Relaxed structures: GdAlO3

In GdAlO3, one O atom in 24 (5-fold site) was replaced by N or F. All runs used one cell of 40 atoms, in which the atoms and the lattice relaxed.

GdAlO3 (Imma), spin-polarized, relaxed in HSE06:
{"group": "Imma", "cell": {"a": 5.233, "b": 7.44, "c": 5.28}, "sites": [["Al", "4a", 0, 0, 0], ["Gd", "4e", 0, 0.25, 0.4901], ["O", "4e", 0, 0.25, 0.9212], ["O", "8g", 0.25, 0.043, 0.25]]}

N substituting for O (5-fold site) in GdAlO3 (Imma), 1 in 24, spin-polarized, relaxed in PBEsol:
{"group": "Fmm2", "cell": {"a": 10.443, "b": 14.921, "c": 10.57}, "sites": [["Al", "8c", 0, 0.1243, 0.8752], ["Al", "8c", 0, 0.1277, 0.374], ["Al", "16e", 0.2493, 0.1252, 0.125], ["Gd", "4a", 0, 0, 0.1198], ["Gd", "4a", 0, 0, 0.6215], ["Gd", "8b", 0.25, 0.25, 0.3689], ["Gd", "8c", 0, 0.2485, 0.6297], ["Gd", "8d", 0.2476, 0, 0.3802], ["N", "4a", 0, 0, 0.3399], ["O", "4a", 0, 0, 0.8342], ["O", "8b", 0.25, 0.25, 0.0829], ["O", "8c", 0, 0.249, 0.9156], ["O", "8d", 0.2488, 0, 0.1656], ["O", "16e", 0.1244, 0.1036, 0.5009], ["O", "16e", 0.1249, 0.102, 0.0002], ["O", "16e", 0.1252, 0.1499, 0.249], ["O", "16e", 0.1252, 0.1468, 0.75]]}

N substituting for O (5-fold site) in GdAlO3 (Imma), 1 in 24, spin-polarized, relaxed in HSE06:
{"group": "Fmm2", "cell": {"a": 10.459, "b": 14.955, "c": 10.578}, "sites": [["Al", "8c", 0, 0.1245, 0.8751], ["Al", "8c", 0, 0.1281, 0.3741], ["Al", "16e", 0.2495, 0.1253, 0.1249], ["Gd", "4a", 0, 0, 0.1173], ["Gd", "4a", 0, 0, 0.6226], ["Gd", "8b", 0.25, 0.25, 0.3693], ["Gd", "8c", 0, 0.2486, 0.6296], ["Gd", "8d", 0.2476, 0, 0.38], ["N", "4a", 0, 0, 0.3402], ["O", "4a", 0, 0, 0.8362], ["O", "8b", 0.25, 0.25, 0.0843], ["O", "8c", 0, 0.249, 0.9144], ["O", "8d", 0.2487, 0, 0.1645], ["O", "16e", 0.1244, 0.1041, 0.5009], ["O", "16e", 0.1249, 0.1029, 0.0002], ["O", "16e", 0.1251, 0.1459, 0.7501], ["O", "16e", 0.1253, 0.1491, 0.2492]]}

F substituting for O (5-fold site) in GdAlO3 (Imma), 1 in 24, spin-polarized, relaxed in PBEsol:
{"group": "Fmm2", "cell": {"a": 10.487, "b": 14.895, "c": 10.578}, "sites": [["Al", "8c", 0, 0.1255, 0.8743], ["Al", "8c", 0, 0.1323, 0.3783], ["Al", "16e", 0.2494, 0.1246, 0.6248], ["F", "4a", 0, 0, 0.3348], ["Gd", "4a", 0, 0, 0.1125], ["Gd", "4a", 0, 0, 0.6222], ["Gd", "8b", 0.25, 0.25, 0.3701], ["Gd", "8c", 0, 0.2483, 0.1314], ["Gd", "8d", 0.2436, 0, 0.8795], ["O", "4a", 0, 0, 0.8391], ["O", "8b", 0.25, 0.25, 0.0866], ["O", "8c", 0, 0.2482, 0.9152], ["O", "8d", 0.2496, 0, 0.6637], ["O", "16e", 0.1237, 0.1442, 0.2515], ["O", "16e", 0.1241, 0.1017, 0.4973], ["O", "16e", 0.1248, 0.1461, 0.7496], ["O", "16e", 0.1249, 0.104, 0.0001]]}
